Relaxed structures from a DFT study of an O vacancy in a stack of monoclinic HfO2(010) between Pt(111) electrodes

They can include metastable forms and reference structures, such as a clean host or a free molecule. Learned potentials proposed many of the starting structures, and made any amorphous part.

A periodic cell (Hf56O111Pt80), relaxed in r2SCAN:
247
Lattice="10.9768 0 0 3.1423 9.7328 0 -0.1696 0.1661 30.4492" pbc="T T T"
Pt 6.181 4.711 0.043
Pt 11.811 4.9 0.002
Pt 0.643 0.073 0.143
Pt 10.188 2.426 0.078
Pt 9.01 4.905 0.063
Pt 5.051 7.253 0.063
Pt 10.444 7.329 0.051
Pt 13.23 7.342 0.172
Pt 11.862 9.724 0.229
Pt 3.379 1.504 2.191
Pt 4.827 3.911 2.24
Pt 2.092 3.959 2.249
Pt 6.089 1.504 2.34
Pt 7.6 3.934 2.329
Pt 10.347 3.964 2.346
Pt 3.58 6.37 2.303
Pt 6.338 6.377 2.25
Pt 7.809 8.805 2.32
Pt 5.064 8.853 2.312
Pt 0.65 1.571 2.376
Pt 9.066 6.383 2.361
Pt 11.811 6.418 2.408
Pt 8.85 1.546 2.498
Pt 10.512 8.832 2.494
Pt 13.289 8.864 2.482
Pt 3.482 3.039 4.49
Pt 4.97 5.487 4.519
Pt 2.026 0.639 4.608
Pt 4.768 0.614 4.62
Pt 6.244 3.039 4.567
Pt 11.724 3.074 4.643
Pt 2.246 5.494 4.599
Pt 7.72 5.521 4.583
Pt 6.434 7.936 4.551
Pt 8.994 3.101 4.71
Pt 10.473 5.511 4.689
Pt 3.705 7.932 4.66
Pt 9.201 7.938 4.677
Pt 11.959 7.943 4.75
Pt 7.522 0.644 4.782
Pt 10.259 0.645 4.765
Pt 4.884 2.166 6.827
Pt 3.634 4.635 6.781
Pt 6.423 4.642 6.764
Pt 5.131 7.066 6.83
Pt 2.158 2.169 6.885
Pt 11.86 4.645 6.921
Pt 7.905 7.053 6.873
Pt 6.56 9.437 6.889
Pt 7.695 2.244 6.999
Pt 10.394 2.198 7.03
Pt 9.141 4.64 6.989
Pt 2.405 7.066 7.025
Pt 10.612 7.086 7.005
Pt 3.819 9.472 6.968
Pt 9.304 9.494 7.02
Pt 12.066 9.495 7.099
Pt 5.096 3.829 8.956
Pt 3.531 1.231 9.135
Pt 2.355 3.824 9.062
Pt 6.52 6.209 9.083
Pt 0.721 1.229 9.207
Pt 6.345 1.429 9.155
Pt 3.802 6.274 9.243
Pt 12.039 6.235 9.31
Pt 7.927 8.483 9.275
Pt 10.708 8.669 9.336
Pt 10.576 3.814 9.417
Pt 7.884 3.919 9.356
Pt 5.183 8.593 9.373
Pt 9.365 6.212 9.516
Pt 13.444 8.621 9.525
Pt 9.035 1.369 9.577
O 6.335 1.802 11.123
O 2.438 3.693 11.079
O 3.59 0.925 11.161
O 0.897 1.246 11.236
O 4.397 5.967 11.208
O 7.55 4.361 11.418
O 7.774 7.982 11.436
O 10.309 8.849 11.409
Hf 11.549 3.112 11.735
Hf 6.374 6.14 11.809
Hf 12.369 8.809 11.941
Hf 5.343 0.268 11.987
Hf 7.948 2.515 12.204
Hf 9.593 6.979 12.214
Hf 5.26 9.665 12.235
Hf 3.526 4.624 12.472
O 11.69 7.134 12.737
O 9.985 2.463 12.863
O 5.513 4.786 13.085
O 3.078 8.997 13.184
O 8.566 0.447 13.341
O 5.473 7.738 13.272
O 3.805 0.105 13.402
O 1.495 4.074 13.379
O 7.807 6.435 13.404
O 6.232 1.582 13.478
O 10.099 5.394 13.453
O 3.879 2.981 13.619
O 9.279 8.561 13.639
O 1.456 1.291 13.661
O 3.025 6.068 13.741
O 7.792 3.494 13.943
Hf 10.43 1.041 14.339
Hf 11.974 5.832 14.384
Hf 5.745 3.37 14.539
Hf 7.319 8.215 14.505
Hf 3.892 7.559 14.793
Hf 7.043 0.258 14.933
Hf 2.344 2.661 14.927
Hf 8.614 5.079 14.911
O 12.814 7.439 15.429
O 11.239 2.522 15.528
O 6.571 4.939 15.622
O 8.226 9.707 15.701
O 8.935 0.797 15.89
O 5.784 8.071 15.911
O 3.457 9.327 15.922
O 1.885 4.456 15.989
O 10.521 5.643 15.951
O 8.167 6.868 16.043
O 6.587 1.987 16.09
O 4.256 3.203 16.064
O 4.194 6.187 16.346
O 2.663 1.256 16.368
O 8.93 3.741 16.447
O 10.527 8.545 16.35
Hf 10.957 3.848 17.033
Hf 12.532 8.712 16.98
Hf 4.686 1.388 17.091
Hf 6.236 6.285 17.06
Hf 8.144 2.197 17.512
Hf 3.421 4.631 17.467
Hf 9.713 7.047 17.491
Hf 4.975 9.471 17.454
O 11.752 7.168 18.114
O 10.168 2.305 18.153
O 5.434 4.782 18.192
O 6.989 9.61 18.19
O 1.521 4.022 18.506
O 3.088 8.898 18.476
O 8.569 0.379 18.587
O 6.217 1.604 18.593
O 3.87 2.824 18.63
O 10.148 5.257 18.62
O 7.789 6.469 18.56
O 5.431 7.689 18.6
O 1.526 1.082 18.964
O 7.803 3.532 19.008
O 3.091 5.967 18.973
O 9.388 8.4 18.989
Hf 10.476 0.939 19.621
Hf 5.78 3.418 19.649
Hf 12.043 5.812 19.614
Hf 7.356 8.265 19.647
Hf 3.91 7.5 20.048
Hf 7.038 0.217 20.081
Hf 2.341 2.613 20.053
Hf 8.616 5.073 20.106
O 11.293 2.455 20.748
O 12.845 7.352 20.721
O 6.603 4.916 20.801
O 8.16 9.795 20.767
O 8.941 0.749 21.113
O 4.27 3.204 21.115
O 1.892 4.416 21.141
O 10.518 5.641 21.134
O 5.829 8.106 21.124
O 8.17 6.857 21.249
O 3.472 9.286 21.165
O 6.6 1.98 21.277
O 4.278 6.139 21.514
O 2.69 1.29 21.586
O 8.96 3.66 21.55
O 10.473 8.575 21.594
Hf 10.954 3.81 22.207
Hf 6.272 6.317 22.25
Hf 12.495 8.675 22.18
Hf 4.726 1.427 22.254
Hf 3.437 4.611 22.587
Hf 5.004 9.494 22.65
Hf 8.141 2.185 22.732
Hf 9.718 7.067 22.721
O 10.155 2.304 23.423
O 5.436 4.855 23.446
O 11.716 7.173 23.383
O 7.033 9.664 23.401
O 1.56 3.979 23.632
O 3.058 8.826 23.617
O 3.924 2.854 23.691
O 10.145 5.207 23.727
O 5.443 7.713 23.722
O 8.544 0.327 23.78
O 7.813 6.543 23.785
O 6.249 1.621 23.866
O 3.037 5.957 24.025
O 7.773 3.635 24.08
O 1.451 1.132 24.211
O 9.46 8.387 24.34
Hf 10.384 0.73 24.735
Hf 5.795 3.442 24.834
Hf 12.034 5.711 24.787
Hf 7.404 8.336 24.881
Hf 2.455 2.634 25.165
Hf 8.675 5.148 25.237
Hf 3.933 7.39 25.183
Hf 7.073 0.227 25.471
O 8.183 9.851 26.026
O 2.049 6.847 26.139
O 3.493 9.181 26.131
O 8.993 0.803 26.217
O 4.243 3.081 26.175
O 1.246 3.879 26.204
O 6.815 4.752 26.15
O 10.438 5.871 26.18
O 5.812 8.07 26.188
O 9.27 3.535 26.311
O 4.392 5.942 26.582
O 8.128 6.93 26.593
O 2.529 1.37 26.746
O 6.587 2.022 26.717
O 10.564 8.776 27.174
Hf 4.53 1.5 27.476
Hf 6.241 6.377 27.484
Hf 4.937 9.43 27.648
Hf 10.771 3.916 27.674
Hf 7.713 3.365 27.84
Hf 9.892 7 27.861
Hf 2.798 6.278 27.986
Hf 12.373 9.841 28.14
O 9.055 5.011 28.331
O 11.652 5.652 28.344
O 6.834 9.545 28.347
O 9.522 2.355 28.443
O 4.646 7.453 28.441
O 0.202 0.448 28.526
O 6.285 4.669 28.496
O 12.926 7.956 28.545
Pt 4.58 2.508 30.046
Pt 1.856 2.642 30.237
Pt 3.322 4.923 30.251
Pt 7.598 7.41 30.265
Pt 3.241 0.196 30.373
Pt 7.273 2.494 30.421
Pt 9.046 9.886 30.44

A periodic cell (Hf56O112Pt80), relaxed in r2SCAN:
248
Lattice="10.9768 0 0 3.1423 9.7328 0 -0.1696 0.1661 30.4492" pbc="T T T"
Pt 6.237 4.624 0.028
Pt 7.889 7.225 0.001
Pt 10.56 7.266 0.036
Pt 12.005 9.618 0.04
Pt 6.655 9.692 0.018
Pt 7.548 2.227 0.055
Pt 10.277 2.344 0.051
Pt 9.072 4.824 0.059
Pt 2.361 7.226 0.122
Pt 5.142 7.155 0.11
Pt 9.337 9.648 0.054
Pt 3.84 9.701 0.196
Pt 2.183 3.946 2.245
Pt 4.915 3.889 2.248
Pt 3.469 1.479 2.272
Pt 7.688 3.887 2.335
Pt 10.428 3.924 2.333
Pt 3.685 6.335 2.289
Pt 6.443 6.318 2.296
Pt 0.728 1.538 2.372
Pt 6.173 1.47 2.379
Pt 8.942 1.477 2.448
Pt 9.177 6.339 2.38
Pt 11.909 6.382 2.381
Pt 5.157 8.809 2.351
Pt 7.909 8.772 2.393
Pt 13.372 8.801 2.435
Pt 10.627 8.802 2.461
Pt 3.553 3.04 4.52
Pt 5.04 5.473 4.535
Pt 2.09 0.619 4.636
Pt 6.308 3.029 4.589
Pt 11.796 3.06 4.633
Pt 2.314 5.483 4.583
Pt 7.795 5.49 4.601
Pt 6.506 7.91 4.594
Pt 4.826 0.602 4.652
Pt 10.326 0.622 4.721
Pt 9.062 3.069 4.688
Pt 10.542 5.491 4.677
Pt 3.77 7.911 4.657
Pt 9.278 7.923 4.689
Pt 12.027 7.926 4.719
Pt 7.59 0.627 4.76
Pt 4.921 2.168 6.845
Pt 3.672 4.637 6.791
Pt 6.465 4.638 6.785
Pt 5.163 7.063 6.843
Pt 2.195 2.167 6.894
Pt 11.897 4.639 6.91
Pt 7.95 7.043 6.892
Pt 6.6 9.427 6.921
Pt 7.735 2.236 6.99
Pt 10.432 2.195 7
Pt 9.181 4.63 6.981
Pt 2.435 7.064 7.009
Pt 10.652 7.084 6.99
Pt 3.85 9.471 6.957
Pt 9.344 9.497 7.012
Pt 12.101 9.494 7.074
Pt 5.11 3.844 8.974
Pt 3.536 1.244 9.146
Pt 6.35 1.442 9.146
Pt 2.365 3.826 9.067
Pt 6.526 6.216 9.093
Pt 0.722 1.239 9.192
Pt 3.804 6.283 9.242
Pt 12.045 6.242 9.29
Pt 7.915 8.491 9.282
Pt 10.7 8.672 9.323
Pt 10.589 3.817 9.418
Pt 7.898 3.937 9.359
Pt 5.176 8.601 9.374
Pt 9.038 1.379 9.543
Pt 9.377 6.22 9.509
Pt 13.437 8.63 9.512
O 6.336 1.808 11.111
O 2.424 3.709 11.081
O 3.573 0.943 11.164
O 0.876 1.25 11.217
O 4.372 5.995 11.21
O 7.543 4.38 11.411
O 7.772 8.003 11.415
O 10.303 8.868 11.392
Hf 11.542 3.111 11.755
Hf 6.35 6.16 11.819
Hf 12.357 8.83 11.943
Hf 5.328 0.289 11.988
Hf 7.925 2.537 12.223
Hf 9.579 7.003 12.218
Hf 5.233 9.685 12.249
Hf 3.502 4.649 12.478
O 11.675 7.157 12.732
O 9.955 2.484 12.854
O 5.493 4.801 13.074
O 3.068 9.029 13.176
O 8.545 0.467 13.333
O 5.451 7.757 13.262
O 3.781 0.126 13.398
O 1.472 4.105 13.376
O 7.785 6.466 13.395
O 6.211 1.611 13.468
O 10.075 5.425 13.458
O 1.426 1.347 13.634
O 3.853 3.008 13.623
O 9.256 8.591 13.625
O 3.003 6.092 13.744
O 7.763 3.523 13.945
Hf 10.404 1.064 14.352
Hf 11.949 5.858 14.396
Hf 7.292 8.238 14.514
Hf 5.715 3.395 14.551
Hf 3.862 7.581 14.805
Hf 7.014 0.284 14.937
Hf 2.315 2.696 14.938
Hf 8.586 5.109 14.919
O 12.783 7.474 15.423
O 11.207 2.553 15.525
O 6.535 4.974 15.614
O 8.197 9.735 15.693
O 8.901 0.826 15.881
O 5.748 8.095 15.9
O 3.424 9.361 15.914
O 1.851 4.487 15.988
O 10.49 5.671 15.95
O 8.137 6.897 16.033
O 6.552 2.015 16.08
O 4.218 3.233 16.066
O 10.492 8.571 16.343
O 2.626 1.279 16.356
O 8.895 3.772 16.444
O 4.148 6.218 16.35
Hf 10.92 3.881 17.046
Hf 12.494 8.745 16.987
Hf 4.646 1.415 17.095
Hf 6.192 6.313 17.068
Hf 8.102 2.229 17.517
Hf 3.378 4.661 17.486
Hf 9.674 7.076 17.495
Hf 4.936 9.501 17.465
O 10.126 2.334 18.148
O 11.715 7.198 18.108
O 5.387 4.806 18.185
O 6.949 9.631 18.176
O 1.482 4.063 18.511
O 7.745 6.502 18.542
O 3.047 8.933 18.474
O 8.527 0.409 18.574
O 6.174 1.632 18.579
O 3.824 2.848 18.629
O 10.108 5.289 18.612
O 5.381 7.717 18.59
O 1.488 1.113 18.96
O 7.752 3.563 18.995
O 3.048 6 18.984
O 9.351 8.421 18.989
Hf 10.436 0.973 19.625
Hf 12.004 5.864 19.633
Hf 5.726 3.439 19.658
Hf 7.306 8.289 19.651
Hf 6.992 0.242 20.078
Hf 2.295 2.643 20.07
Hf 8.566 5.103 20.099
Hf 3.855 7.533 20.068
O 11.252 2.498 20.73
O 12.791 7.42 20.726
O 8.112 9.83 20.744
O 6.548 4.955 20.772
O 8.896 0.797 21.096
O 4.206 3.237 21.12
O 10.467 5.696 21.117
O 5.771 8.109 21.103
O 1.831 4.448 21.17
O 8.116 6.891 21.227
O 3.421 9.326 21.186
O 6.539 2.015 21.257
O 8.913 3.699 21.526
O 4.197 6.164 21.525
O 2.647 1.298 21.569
O 10.433 8.647 21.612
Hf 10.898 3.855 22.203
Hf 6.195 6.333 22.241
Hf 12.478 8.763 22.233
Hf 4.664 1.448 22.257
Hf 3.369 4.625 22.627
Hf 8.088 2.186 22.704
Hf 9.666 7.11 22.686
Hf 4.96 9.508 22.667
O 10.117 2.33 23.343
O 11.682 7.222 23.341
O 5.363 4.819 23.366
O 7.034 9.625 23.352
O 3.818 2.848 23.724
O 1.461 4.023 23.701
O 10.077 5.27 23.699
O 7.748 6.58 23.748
O 5.379 7.714 23.724
O 3.035 8.909 23.692
O 8.514 0.4 23.794
O 6.189 1.602 23.849
O 7.699 3.647 24.014
O 3.005 6.007 24.049
O 1.53 1.085 24.184
O 9.435 8.362 24.354
Hf 10.443 0.955 24.83
Hf 5.697 3.427 24.791
Hf 11.992 5.803 24.752
Hf 7.365 8.358 24.861
Hf 8.538 5.146 25.157
Hf 3.833 7.5 25.193
Hf 2.322 2.674 25.29
Hf 7.069 0.202 25.467
O 6.602 4.886 25.923
O 11.294 2.414 25.99
O 8.184 9.822 26.05
O 12.892 7.049 26.082
O 8.927 0.76 26.237
O 4.223 3.108 26.202
O 10.375 5.673 26.174
O 5.754 8.116 26.167
O 8.95 3.554 26.329
O 3.366 9.214 26.329
O 1.755 4.395 26.397
O 4.272 6.023 26.602
O 8.095 6.887 26.597
O 6.564 2.02 26.73
O 2.627 1.337 26.795
O 10.608 8.6 27.13
Hf 10.714 3.789 27.351
Hf 6.184 6.303 27.376
Hf 4.583 1.518 27.462
Hf 2.571 5.786 27.72
Hf 5.036 9.407 27.715
Hf 12.616 9.401 27.848
Hf 9.845 6.861 27.866
Hf 7.743 3.23 27.961
O 6.321 4.626 28.449
O 8.978 4.957 28.387
O 11.501 5.484 28.371
O 9.65 2.396 28.455
O 13.136 7.579 28.516
O 6.93 9.606 28.456
O 5.047 7.519 28.555
O 0.264 0.31 28.653
Pt 4.687 2.442 30.121
Pt 3.385 4.869 30.176
Pt 1.974 2.549 30.385
Pt 11.691 4.972 30.437

A periodic cell (Hf56O111Pt80), relaxed in HSE06:
247
Lattice="10.9768 0 0 3.1423 9.7328 0 -0.1696 0.1661 30.4492" pbc="T T T"
Pt 6.073 0.014 -0.001
Pt 7.439 2.347 0.02
Pt 6.17 4.733 0.032
Pt 5.064 7.26 0.023
Pt 0.664 0.093 0.111
Pt 10.172 2.444 0.073
Pt 9.016 4.939 0.052
Pt 10.447 7.35 0.095
Pt 13.257 7.368 0.183
Pt 8.716 0.004 0.298
Pt 3.332 1.493 2.168
Pt 4.788 3.918 2.232
Pt 2.047 3.992 2.235
Pt 6.297 6.377 2.212
Pt 6.042 1.514 2.339
Pt 7.57 3.946 2.334
Pt 10.312 3.998 2.346
Pt 3.547 6.392 2.297
Pt 7.761 8.801 2.31
Pt 5.016 8.873 2.283
Pt 0.617 1.607 2.368
Pt 9.016 6.393 2.359
Pt 8.823 1.578 2.522
Pt 11.78 6.442 2.452
Pt 10.461 8.844 2.52
Pt 13.256 8.884 2.52
Pt 3.455 3.023 4.464
Pt 4.952 5.457 4.492
Pt 6.403 7.907 4.512
Pt 2.002 0.626 4.593
Pt 4.738 0.586 4.606
Pt 6.222 3.006 4.56
Pt 11.702 3.103 4.64
Pt 2.245 5.497 4.625
Pt 7.693 5.509 4.573
Pt 8.976 3.11 4.719
Pt 10.457 5.539 4.707
Pt 3.68 7.92 4.659
Pt 9.188 7.934 4.684
Pt 7.507 0.643 4.792
Pt 10.255 0.669 4.777
Pt 11.948 7.966 4.793
Pt 6.432 4.61 6.734
Pt 4.872 2.106 6.8
Pt 3.623 4.605 6.768
Pt 5.134 7.031 6.789
Pt 2.161 2.135 6.863
Pt 11.856 4.62 6.946
Pt 7.928 7.032 6.85
Pt 6.564 9.389 6.869
Pt 7.695 2.221 7
Pt 10.401 2.175 7.033
Pt 9.151 4.62 6.975
Pt 10.639 7.086 7.035
Pt 3.823 9.44 6.965
Pt 9.32 9.47 7.033
Pt 2.415 7.028 7.065
Pt 12.088 9.474 7.12
Pt 5.093 3.775 8.893
Pt 6.522 6.174 9.025
Pt 3.544 1.182 9.123
Pt 2.347 3.781 9.076
Pt 0.731 1.197 9.209
Pt 6.357 1.357 9.16
Pt 3.804 6.241 9.241
Pt 7.884 3.889 9.341
Pt 7.951 8.437 9.283
Pt 5.204 8.554 9.33
Pt 10.578 3.767 9.404
Pt 12.05 6.176 9.374
Pt 10.714 8.59 9.364
Pt 9.043 1.321 9.542
Pt 9.375 6.16 9.476
Pt 13.459 8.582 9.52
O 3.594 0.893 11.124
O 6.359 1.78 11.098
O 2.47 3.64 11.069
O 0.893 1.208 11.205
O 4.427 5.923 11.159
O 7.539 4.336 11.362
O 7.805 7.966 11.368
O 10.333 8.833 11.389
Hf 11.576 3.078 11.717
Hf 6.392 6.11 11.766
Hf 12.384 8.803 11.927
Hf 5.352 0.26 11.955
Hf 7.958 2.504 12.183
Hf 9.615 6.977 12.2
Hf 5.266 9.652 12.211
Hf 3.531 4.623 12.45
O 9.994 2.457 12.841
O 11.69 7.149 12.755
O 5.517 4.787 13.062
O 3.085 8.998 13.184
O 8.575 0.449 13.323
O 5.479 7.74 13.255
O 3.813 0.091 13.366
O 1.502 4.078 13.357
O 7.816 6.441 13.368
O 6.242 1.583 13.458
O 10.105 5.411 13.458
O 1.459 1.306 13.623
O 3.885 2.997 13.615
O 9.273 8.566 13.606
O 3.028 6.073 13.717
O 7.791 3.505 13.91
Hf 10.438 1.04 14.326
Hf 11.984 5.829 14.379
Hf 5.753 3.372 14.522
Hf 7.321 8.213 14.487
Hf 3.895 7.553 14.783
Hf 7.042 0.256 14.915
Hf 2.346 2.659 14.913
Hf 8.615 5.077 14.898
O 12.832 7.422 15.438
O 11.25 2.513 15.522
O 6.58 4.933 15.613
O 8.23 9.703 15.683
O 8.935 0.787 15.877
O 5.786 8.063 15.899
O 3.46 9.319 15.915
O 1.888 4.443 15.982
O 10.524 5.634 15.951
O 8.167 6.86 16.026
O 6.588 1.977 16.077
O 4.26 3.195 16.057
O 4.206 6.176 16.334
O 10.534 8.537 16.33
O 2.672 1.249 16.351
O 8.938 3.731 16.427
Hf 10.955 3.843 17.028
Hf 12.531 8.71 16.973
Hf 4.686 1.385 17.081
Hf 6.235 6.282 17.051
Hf 4.977 9.474 17.448
Hf 8.145 2.197 17.505
Hf 3.426 4.629 17.461
Hf 9.716 7.048 17.483
O 11.741 7.178 18.12
O 10.159 2.311 18.155
O 5.429 4.786 18.192
O 6.983 9.615 18.188
O 1.521 4.029 18.504
O 3.088 8.905 18.472
O 8.569 0.389 18.585
O 6.218 1.61 18.588
O 3.871 2.829 18.627
O 10.149 5.264 18.619
O 7.791 6.477 18.554
O 5.431 7.696 18.594
O 1.517 1.09 18.954
O 7.796 3.538 18.998
O 3.081 5.972 18.964
O 9.379 8.408 18.98
Hf 10.475 0.94 19.622
Hf 5.779 3.419 19.648
Hf 12.042 5.813 19.615
Hf 7.356 8.268 19.645
Hf 3.906 7.499 20.044
Hf 7.032 0.215 20.081
Hf 2.336 2.613 20.051
Hf 8.611 5.071 20.106
O 12.85 7.345 20.729
O 11.296 2.449 20.757
O 6.606 4.914 20.803
O 8.163 9.791 20.772
O 8.935 0.74 21.117
O 4.264 3.2 21.116
O 1.886 4.409 21.144
O 10.512 5.631 21.14
O 5.824 8.099 21.124
O 3.468 9.279 21.162
O 6.594 1.973 21.281
O 8.165 6.851 21.252
O 4.279 6.136 21.513
O 2.693 1.284 21.581
O 8.958 3.656 21.554
O 10.474 8.568 21.593
Hf 10.945 3.807 22.216
Hf 12.489 8.67 22.185
Hf 4.717 1.426 22.258
Hf 6.267 6.317 22.253
Hf 3.432 4.617 22.59
Hf 8.136 2.187 22.741
Hf 9.715 7.069 22.731
Hf 5 9.496 22.653
O 10.14 2.308 23.436
O 11.704 7.177 23.397
O 7.02 9.671 23.411
O 5.425 4.86 23.452
O 1.552 3.989 23.641
O 3.052 8.833 23.618
O 3.917 2.862 23.691
O 10.14 5.217 23.746
O 5.439 7.719 23.727
O 8.54 0.334 23.796
O 7.811 6.552 23.794
O 6.246 1.63 23.875
O 3.023 5.957 24.037
O 7.764 3.64 24.092
O 1.435 1.141 24.207
O 9.451 8.394 24.353
Hf 10.377 0.726 24.747
Hf 5.79 3.447 24.841
Hf 12.023 5.713 24.807
Hf 7.4 8.343 24.894
Hf 2.446 2.638 25.166
Hf 3.928 7.386 25.189
Hf 8.662 5.147 25.254
Hf 7.068 0.229 25.494
O 8.18 9.856 26.042
O 3.502 9.179 26.122
O 8.995 0.784 26.247
O 4.237 3.071 26.173
O 1.227 3.874 26.212
O 6.802 4.754 26.165
O 10.425 5.857 26.219
O 2.042 6.848 26.157
O 5.808 8.067 26.2
O 9.24 3.548 26.359
O 4.377 5.954 26.603
O 8.116 6.921 26.606
O 2.526 1.37 26.739
O 6.582 2.021 26.746
O 10.548 8.782 27.205
Hf 4.519 1.504 27.489
Hf 6.222 6.382 27.497
Hf 10.762 3.934 27.698
Hf 4.917 9.447 27.653
Hf 7.699 3.374 27.874
Hf 9.867 7.006 27.898
Hf 2.783 6.305 28.011
Hf 12.329 9.852 28.194
O 9.042 5.023 28.381
O 11.63 5.666 28.386
O 4.628 7.473 28.446
O 6.812 9.565 28.356
O 0.169 0.45 28.528
O 9.511 2.379 28.493
O 6.273 4.675 28.513
O 12.895 7.971 28.59
Pt 4.58 2.532 30.091
Pt 1.849 2.661 30.203
Pt 3.254 0.22 30.344
Pt 3.311 4.94 30.258
Pt 7.612 7.439 30.26
Pt 11.66 5.088 30.439
